Relaxed surfaces of MgO (Fm-3m)

Miller indices refer to the conventional cell with roughly a = 4.2 Å. A slab's termination, or an adsorbate's site, needn't be the most stable one. Unless it was free, the lattice is the bulk crystal's, which may come from another functional.

A (100) slab with H added as an adsorbate (1 H, 16 Mg and 16 O atoms, net moment 1 μB), relaxed in r2SCAN with the first 8 atoms held:
33
Lattice="5.946 0 0 0 5.946 0 0 0 20.6267" pbc="T T F"
Mg 2.972 0.002 5.93
Mg 5.945 0.003 5.931
O 1.483 1.49 5.888
O 4.456 1.491 5.887
Mg 2.97 2.974 5.929
Mg 5.942 2.976 5.93
O 1.483 4.463 5.886
O 4.456 4.462 5.886
O 2.97 0.003 8.016
O 5.943 0.003 8.003
Mg 1.485 1.491 8.009
Mg 4.456 1.491 8.009
O 2.97 2.976 8.021
O 5.943 2.976 8.016
Mg 1.485 4.461 8.009
Mg 4.456 4.461 8.009
Mg 2.97 0.003 10.137
Mg 5.943 0.003 10.061
O 1.472 1.477 10.121
O 4.468 1.478 10.121
Mg 2.971 2.976 10.113
Mg 5.943 2.976 10.137
O 1.473 4.473 10.121
O 4.469 4.474 10.121
O 2.969 0.003 12.2
O 2.971 2.976 12.2
O 5.944 2.975 12.2
O 5.941 0.002 12.343
Mg 1.534 1.539 12.259
Mg 4.408 1.539 12.256
Mg 1.534 4.413 12.256
Mg 4.409 4.415 12.259
H 5.944 0.003 13.369

A (100) slab with H added as an adsorbate (1 H, 16 Mg and 16 O atoms), relaxed in r2SCAN with the first 8 atoms held:
33
Lattice="5.946 0 0 0 5.946 0 0 0 20.6267" pbc="T T F"
Mg 2.972 0.002 5.93
Mg 5.945 0.003 5.931
O 1.483 1.49 5.888
O 4.456 1.491 5.887
Mg 2.97 2.974 5.929
Mg 5.942 2.976 5.93
O 1.483 4.463 5.886
O 4.456 4.462 5.886
O 2.971 0.003 8.019
O 5.943 0.003 8.002
Mg 1.485 1.491 8.007
Mg 4.455 1.491 8.007
O 2.97 2.976 8.025
O 5.943 2.976 8.019
Mg 1.485 4.46 8.007
Mg 4.455 4.46 8.007
Mg 5.943 0.003 10.045
Mg 2.97 0.003 10.141
O 1.467 1.474 10.128
O 4.473 1.474 10.128
Mg 2.97 2.976 10.114
Mg 5.943 2.976 10.143
O 1.468 4.477 10.128
O 4.473 4.477 10.128
O 2.97 0.003 12.207
O 2.97 2.976 12.191
O 5.943 2.976 12.215
Mg 1.539 1.542 12.264
Mg 4.401 1.542 12.263
Mg 1.539 4.41 12.263
Mg 4.402 4.41 12.264
O 5.943 0.003 12.439
H 5.943 0.003 13.44

A (100) slab (16 Mg and 16 O atoms), relaxed in r2SCAN with the first 8 atoms held:
32
Lattice="5.946 0 0 0 5.946 0 0 0 20.6267" pbc="T T F"
Mg 2.972 0.002 5.93
Mg 5.945 0.003 5.931
O 1.483 1.49 5.888
O 4.456 1.491 5.887
Mg 2.97 2.974 5.929
Mg 5.942 2.976 5.93
O 1.483 4.463 5.886
O 4.456 4.462 5.886
O 2.971 0.003 8.015
O 5.943 0.003 8.015
Mg 1.484 1.489 8.007
Mg 4.457 1.49 8.007
O 2.97 2.976 8.015
O 5.943 2.976 8.015
Mg 1.484 4.462 8.007
Mg 4.457 4.462 8.007
Mg 2.97 0.003 10.118
Mg 5.943 0.003 10.118
O 1.484 1.489 10.11
O 4.457 1.489 10.11
Mg 2.97 2.976 10.118
Mg 5.943 2.976 10.119
O 1.484 4.462 10.11
O 4.457 4.462 10.11
O 2.97 0.003 12.238
O 5.943 0.003 12.237
Mg 1.484 1.489 12.195
Mg 4.457 1.489 12.194
O 2.97 2.976 12.238
O 5.943 2.976 12.238
Mg 1.484 4.462 12.194
Mg 4.457 4.462 12.195
